Relaxed structures from a DFT study of interstitial H in amorphous InGaZnO4 of low density (4.75 g/cm³)

They can include metastable forms and reference structures, such as a clean host or a free molecule. Learned potentials proposed many of the starting structures, and made any amorphous part.

A periodic cell (24 Ga, 1 H, 24 In, 96 O and 24 Zn atoms, charge -1), relaxed in r2SCAN:
169
Lattice="13.9776 0 0 0 13.9776 0 0 0 13.9776" pbc="T T T"
In 5.929 4.104 0.094
O 13.239 10.275 0.091
Zn 8.67 12.661 0.068
In 0.624 4.369 0.221
O 10.609 12.704 0.23
O 13.264 0.347 0.288
O 2.117 1.485 0.333
O 12.82 3.053 0.33
Zn 3.963 0.788 0.462
O 2.413 5.742 0.493
Ga 10.614 7.907 0.545
O 10.177 9.751 0.519
O 10.753 5.391 0.578
O 8.792 7.455 0.778
Ga 8.969 5.617 0.972
In 11.645 11.075 1.131
O 7.641 11.547 1.221
In 5.287 7.523 1.362
O 3.396 8.406 1.545
O 6.32 9.257 1.488
In 8.389 9.474 1.462
Ga 12.831 1.595 1.626
Zn 11.04 3.713 1.598
Ga 2.056 7.093 1.65
O 0.334 7.738 1.626
In 0.86 12.225 1.724
O 4.316 11.525 1.908
O 4.713 0.858 2.137
O 5.73 3.748 2.138
Ga 6.071 11.041 2.062
O 0.37 4.838 2.196
O 11.405 7.603 2.171
O 1.41 10.307 2.177
O 12.878 12.53 2.289
Zn 1.834 1.447 2.359
Ga 3.193 10.081 2.379
O 2.088 13.554 2.615
O 11.428 2.103 2.696
O 2.851 3.068 2.687
O 8.647 4.975 2.693
In 12.968 6.359 2.762
O 0.083 1.889 2.921
Ga 4.629 2.516 2.966
Zn 3.917 13.27 3.035
O 12.006 10.174 3.065
O 5.529 6.515 3.157
Zn 0.028 9.35 3.2
O 11.757 4.711 3.273
Zn 6.82 4.837 3.304
O 2.371 6.292 3.301
Ga 1.788 4.414 3.373
O 9.046 9.544 3.442
O 6.351 10.915 3.905
Ga 12.647 11.711 3.926
In 10.95 8.582 3.995
O 3.585 9.929 4.144
Ga 3.985 6.139 4.17
In 12.823 3.021 4.276
O 13.205 7.884 4.278
In 9.947 4.894 4.398
O 0.153 10.971 4.643
O 5.147 2.303 4.697
Ga 7.836 10.147 4.664
O 0.644 4.099 4.811
O 3.39 4.572 4.939
O 10.036 6.891 4.905
O 11.382 12.483 4.944
O 4.399 13.184 4.865
O 6.612 5.2 5.22
Zn 6.3 7.151 5.195
In 4.726 11.22 5.287
O 8.89 3.4 5.55
Zn 3.266 8.607 5.456
Zn 11.6 0.165 5.642
O 4.421 7.159 5.598
Zn 5.028 3.905 5.734
O 7.359 8.651 5.684
O 8.468 11.569 5.684
Zn 5.164 0.712 5.76
O 11.515 4.255 5.804
O 12.627 1.64 5.918
O 10.54 9.395 6.034
Zn 10.348 11.332 6.042
O 7.219 0.555 6.225
Zn 1.871 4.297 6.184
Zn 8.952 1.677 6.327
In 13.847 7.498 6.33
H 11.106 3.628 6.414
O 1.617 8.699 6.408
Zn 0.442 10.489 6.391
In 9.103 7.842 6.495
Ga 7.443 12.718 6.641
In 7.592 4.325 6.945
O 4.056 9.828 6.931
O 5.897 11.81 6.95
Zn 12.678 5.391 6.971
O 10.247 0.454 7.069
O 8.602 6.024 7.448
O 13.169 9.271 7.399
O 5.64 3.941 7.552
O 4.839 1.155 7.73
O 13.307 3.795 7.847
O 2.442 4.104 7.915
In 12.637 1.712 8.042
Ga 2.566 9.414 7.971
O 1.46 10.983 8.007
O 10.68 11.615 7.985
In 11.257 9.536 8.199
O 8.249 2.622 8.282
Zn 5.013 10.941 8.288
In 6.861 1.052 8.386
O 7.958 13.153 8.38
Ga 9.789 13.204 8.402
Zn 4.146 3.377 8.518
O 9.755 8.143 8.528
O 11.62 5.998 8.559
Ga 0.927 3.683 8.845
Ga 9.828 6.271 8.835
O 13.01 13.725 8.905
O 0.595 1.902 8.989
O 11.128 2.692 9.216
Zn 0.09 9.69 9.21
O 1.661 8.571 9.332
O 2.785 13.514 9.323
Ga 4.14 0.741 9.424
Ga 2.388 11.729 9.485
O 3.756 10.538 9.562
Ga 9.392 3.168 9.703
In 12.185 4.45 9.811
O 12.374 10.229 9.883
In 0.795 0.131 9.992
O 0.258 4.915 10.02
O 9.458 4.959 10.028
In 12.047 12.263 10.022
O 3.553 2.371 10.053
O 10.262 13.347 10.144
O 5.868 0.518 10.15
O 0.942 11.93 10.579
Zn 2.105 8.13 11.108
O 8.786 2.355 11.263
Zn 9.572 0.523 11.511
Zn 1.08 5.499 11.582
O 2.804 6.482 11.636
O 1.307 0.948 11.775
O 11.777 4.185 11.832
O 12.671 12.457 12.02
In 2.95 2.377 12.113
In 6.371 0.758 12.152
O 11.371 1.047 12.206
O 0.942 9.134 12.221
In 0.31 11.136 12.442
O 1.528 3.822 12.476
O 4.357 0.767 12.63
O 8.112 13.691 12.565
O 4.273 3.914 12.831
Ga 11.581 2.729 12.91
Zn 11.853 5.743 12.948
Ga 8.546 3.075 13.023
Ga 3.586 5.622 13.055
O 13.846 6.074 13.091
O 11.666 7.677 13.07
Ga 11.879 13.59 13.213
Ga 1.006 0.318 13.432
O 6.884 2.345 13.351
In 13.64 8.206 13.603
O 7.933 4.728 13.705
O 1.342 12.499 13.688
O 5.223 6.184 13.835
O 10.055 2.747 13.967

A periodic cell (24 Ga, 1 H, 24 In, 96 O and 24 Zn atoms, charge -1), relaxed in HSE06:
169
Lattice="13.9776 0 0 0 13.9776 0 0 0 13.9776" pbc="T T T"
In 5.929 4.105 0.086
O 13.226 10.259 0.064
Zn 8.669 12.657 0.075
In 0.61 4.407 0.203
O 10.615 12.687 0.238
O 13.261 0.377 0.293
O 2.119 1.457 0.347
O 12.813 3.078 0.311
Zn 3.951 0.76 0.468
O 2.403 5.772 0.462
Ga 10.616 7.9 0.546
O 10.177 9.742 0.529
O 10.745 5.404 0.568
O 8.797 7.454 0.775
Ga 8.964 5.619 0.964
In 11.654 11.055 1.117
O 7.634 11.533 1.225
In 5.28 7.525 1.356
O 6.324 9.245 1.454
In 8.388 9.467 1.452
Ga 12.841 1.638 1.616
Zn 11.032 3.727 1.6
Ga 2.052 7.093 1.647
O 0.332 7.732 1.605
O 3.398 8.402 1.579
In 0.883 12.231 1.747
O 4.318 11.508 1.918
O 4.713 0.848 2.141
O 5.743 3.729 2.122
Ga 6.069 11.017 2.058
O 0.373 4.86 2.175
O 11.407 7.598 2.172
O 1.41 10.313 2.185
O 12.895 12.495 2.267
Zn 1.836 1.442 2.373
Ga 3.188 10.078 2.402
O 11.442 2.118 2.696
O 2.86 3.064 2.699
O 8.666 4.971 2.688
O 2.09 13.55 2.654
In 12.969 6.365 2.764
O 0.086 1.923 2.912
Ga 4.64 2.509 2.961
O 5.532 6.497 3.128
O 11.988 10.172 3.061
Zn 3.927 13.265 3.055
Zn 0.013 9.361 3.205
O 11.767 4.718 3.279
Zn 6.832 4.829 3.293
O 2.385 6.269 3.279
Ga 1.78 4.407 3.353
O 9.027 9.518 3.429
O 6.329 10.858 3.901
Ga 12.635 11.711 3.91
In 10.935 8.577 3.981
Ga 3.998 6.129 4.145
O 3.55 9.956 4.175
In 12.83 3.022 4.284
O 13.209 7.878 4.273
In 9.958 4.898 4.397
O 0.128 10.975 4.649
O 5.152 2.297 4.692
Ga 7.828 10.124 4.659
O 0.654 4.098 4.8
O 3.418 4.576 4.936
O 10.046 6.886 4.906
O 11.383 12.492 4.926
O 4.415 13.16 4.884
O 6.621 5.195 5.216
Zn 6.298 7.14 5.217
In 4.733 11.204 5.302
Zn 3.252 8.612 5.474
O 8.899 3.423 5.571
O 4.415 7.171 5.556
O 8.45 11.569 5.648
Zn 11.572 0.168 5.653
Zn 5.05 3.9 5.73
O 7.382 8.632 5.69
Zn 5.166 0.709 5.762
O 11.52 4.245 5.796
O 12.629 1.633 5.923
O 10.537 9.393 6.013
Zn 10.331 11.332 6.002
O 7.212 0.529 6.23
Zn 1.904 4.311 6.161
Zn 8.917 1.679 6.325
In 13.823 7.517 6.334
H 11.102 3.621 6.395
O 1.6 8.702 6.425
Zn 0.44 10.503 6.399
In 9.125 7.84 6.494
Ga 7.436 12.695 6.64
In 7.597 4.341 6.958
Zn 12.658 5.39 6.987
O 4.045 9.807 6.961
O 5.914 11.752 6.955
O 10.216 0.445 7.059
O 8.599 6.04 7.446
O 13.151 9.287 7.403
O 5.648 3.966 7.558
O 4.861 1.143 7.737
O 13.315 3.79 7.85
O 2.446 4.113 7.908
O 10.649 11.611 7.943
In 12.655 1.717 8.038
Ga 2.547 9.417 7.98
O 1.467 10.996 8.023
In 11.243 9.571 8.194
O 8.234 2.608 8.28
Zn 5.04 10.883 8.31
In 6.867 1.03 8.392
O 7.953 13.139 8.375
Ga 9.783 13.191 8.395
O 9.783 8.142 8.517
Zn 4.158 3.438 8.555
O 11.597 5.958 8.594
Ga 0.939 3.67 8.825
Ga 9.812 6.269 8.849
O 13.008 13.748 8.95
O 0.616 1.888 8.956
O 11.129 2.701 9.199
Zn 0.077 9.71 9.203
O 1.653 8.591 9.348
O 2.795 13.525 9.337
Ga 4.149 0.757 9.421
Ga 2.403 11.739 9.503
O 3.768 10.557 9.596
Ga 9.388 3.172 9.692
In 12.211 4.424 9.811
O 12.358 10.274 9.865
In 0.815 0.143 9.995
O 0.271 4.861 10.033
O 9.362 4.96 10.01
O 3.573 2.384 10.063
In 12.051 12.294 10.065
O 10.253 13.331 10.137
O 5.873 0.529 10.157
O 0.963 11.947 10.602
Zn 2.136 8.162 11.121
O 8.81 2.357 11.258
Zn 9.564 0.513 11.513
Zn 1.107 5.485 11.572
O 2.817 6.489 11.623
O 1.315 0.955 11.779
O 11.748 4.182 11.815
O 12.682 12.466 12.047
In 2.964 2.38 12.119
In 6.365 0.754 12.154
O 11.352 1.04 12.236
O 0.962 9.147 12.243
O 1.55 3.82 12.502
In 0.325 11.143 12.458
O 4.365 0.778 12.639
O 8.094 13.687 12.572
O 4.28 3.924 12.829
Ga 11.561 2.735 12.907
Zn 11.841 5.747 12.932
Ga 8.539 3.088 13.004
Ga 3.593 5.63 13.046
O 13.839 6.079 13.056
O 11.672 7.681 13.074
Ga 11.881 13.593 13.24
O 6.879 2.361 13.313
Ga 0.998 0.324 13.432
In 13.642 8.204 13.588
O 7.923 4.731 13.705
O 1.326 12.508 13.71
O 5.219 6.188 13.839
O 10.041 2.769 13.961

A periodic cell (24 Ga, 24 In, 96 O and 24 Zn atoms), relaxed in r2SCAN:
168
Lattice="13.9776 0 0 0 13.9776 0 0 0 13.9776" pbc="T T T"
Zn 8.58 12.711 0.035
O 2.074 1.438 0.149
In 5.898 4.118 0.056
In 0.619 4.386 0.128
O 12.859 3.041 0.186
O 10.552 12.748 0.195
O 13.267 0.229 0.342
O 2.352 5.829 0.338
O 13.338 10.106 0.334
Zn 3.908 0.716 0.407
O 10.696 5.546 0.608
Ga 10.705 7.708 0.768
O 10.333 9.634 0.802
In 11.634 11.151 0.932
Ga 8.883 5.605 1.03
O 8.837 7.46 1.02
O 7.687 11.535 1.22
In 5.295 7.55 1.382
Ga 12.826 1.662 1.496
O 3.394 8.465 1.511
Zn 10.931 3.752 1.565
Ga 2.124 7.091 1.609
O 0.367 7.675 1.636
O 6.377 9.255 1.587
In 8.448 9.485 1.574
In 0.862 12.385 1.729
O 4.356 11.541 1.918
O 4.727 0.82 2.05
O 5.781 3.697 2.092
O 0.422 4.865 2.098
Ga 6.108 11.057 2.1
Zn 1.844 1.527 2.209
O 11.671 7.628 2.347
Zn 13.85 9.447 2.265
O 1.478 10.519 2.346
Ga 3.241 10.107 2.432
O 12.883 12.076 2.405
O 11.402 2.098 2.544
O 2.907 3.097 2.533
O 2.129 13.662 2.576
O 8.679 4.845 2.705
O 0.09 1.916 2.773
Ga 4.657 2.471 2.894
Zn 3.951 13.274 3.036
In 13.101 6.23 3.054
O 5.542 6.482 3.139
O 11.693 4.689 3.194
O 2.445 6.273 3.223
Ga 1.85 4.403 3.3
Zn 6.846 4.744 3.327
O 9.171 9.611 3.549
O 12.672 9.688 3.846
O 6.414 11.008 3.933
In 12.787 3.009 4.123
In 10.902 8.393 4.133
Ga 4.006 6.088 4.188
O 3.741 9.841 4.152
Ga 12.765 11.56 4.187
In 9.973 4.741 4.489
O 5.084 2.238 4.644
O 0.56 4.208 4.605
Ga 7.859 10.201 4.706
O 3.295 4.538 4.914
O 11.298 12.398 4.854
O 4.368 13.133 4.866
O 9.835 6.777 4.955
Zn 6.31 7.13 5.116
O 12.87 7.134 5.051
O 6.505 5.152 5.205
In 4.739 11.195 5.367
O 8.722 3.331 5.462
Zn 3.321 8.565 5.499
O 13.965 11.317 5.519
Zn 11.614 0.075 5.619
O 12.766 1.507 5.644
O 4.451 7.104 5.61
O 7.324 8.662 5.63
Zn 4.916 3.82 5.714
In 13.669 9.072 5.739
Zn 5.126 0.664 5.755
O 11.56 4.058 5.774
O 8.482 11.526 5.837
Zn 1.634 4.37 6.145
O 10.622 9.306 6.119
Zn 10.373 11.273 6.092
O 7.176 0.52 6.248
Zn 8.913 1.638 6.254
O 1.588 8.564 6.301
Zn 12.476 5.721 6.461
In 9.005 7.873 6.531
Ga 7.434 12.696 6.771
In 7.532 4.316 6.894
O 10.267 0.484 6.98
O 3.974 9.85 7.013
O 5.904 11.751 7.028
O 13.746 4.396 7.248
In 12.38 2.685 7.285
Zn 13.924 11.804 7.364
O 5.638 3.7 7.505
O 8.469 6.044 7.49
O 4.756 1.043 7.719
Ga 2.267 9.535 7.732
O 13.179 9.716 7.667
O 2.445 4.08 7.841
O 1.712 11.273 7.985
O 10.709 11.626 8.017
O 11.608 6.144 8.248
In 6.806 1.153 8.342
O 8.256 2.696 8.28
In 11.217 9.533 8.356
Zn 4.911 10.972 8.396
O 8.042 13.279 8.437
Ga 9.883 13.27 8.379
Zn 4.072 3.31 8.466
O 9.644 8.202 8.563
O 0.079 2.184 8.698
Ga 0.846 3.876 8.689
Ga 9.817 6.344 8.725
O 13.342 13.107 8.711
O 11.193 2.995 8.969
O 1.694 8.78 9.317
Ga 4.081 0.689 9.428
O 2.596 13.607 9.44
In 0.672 0.476 9.634
Ga 9.452 3.27 9.602
Zn 0.061 9.784 9.572
Ga 2.41 11.761 9.655
In 12.053 4.752 9.786
O 0.132 5.008 9.926
O 3.413 2.327 10.001
O 9.704 5.071 10.009
O 4.008 11.006 9.965
O 5.838 0.61 10.118
O 12.199 10.099 10.146
In 12.116 12.169 10.137
O 10.473 13.472 10.094
O 0.855 11.437 10.593
Zn 2.176 8.158 11.008
O 8.948 2.455 11.192
Zn 9.591 0.563 11.437
Zn 1.09 5.481 11.469
O 2.798 6.471 11.523
O 1.072 0.941 11.597
O 11.725 4.237 11.772
In 6.341 0.771 12.107
In 2.907 2.364 12.069
O 11.399 1.056 12.191
O 12.63 12.282 12.197
O 0.959 9.007 12.268
O 1.483 3.806 12.367
O 8.131 13.759 12.515
O 4.328 0.768 12.578
In 0.376 11.012 12.553
Ga 11.579 2.767 12.82
O 4.237 3.934 12.795
Ga 8.552 3.166 12.93
Zn 11.749 5.747 12.919
Ga 3.598 5.667 12.972
O 13.776 5.994 12.951
O 6.892 2.424 13.191
O 11.638 7.679 13.172
Ga 11.866 13.612 13.196
Ga 0.931 0.282 13.26
In 13.656 8.011 13.532
O 7.904 4.787 13.682
O 1.336 12.493 13.671
O 5.195 6.214 13.836
O 10.064 2.876 13.891
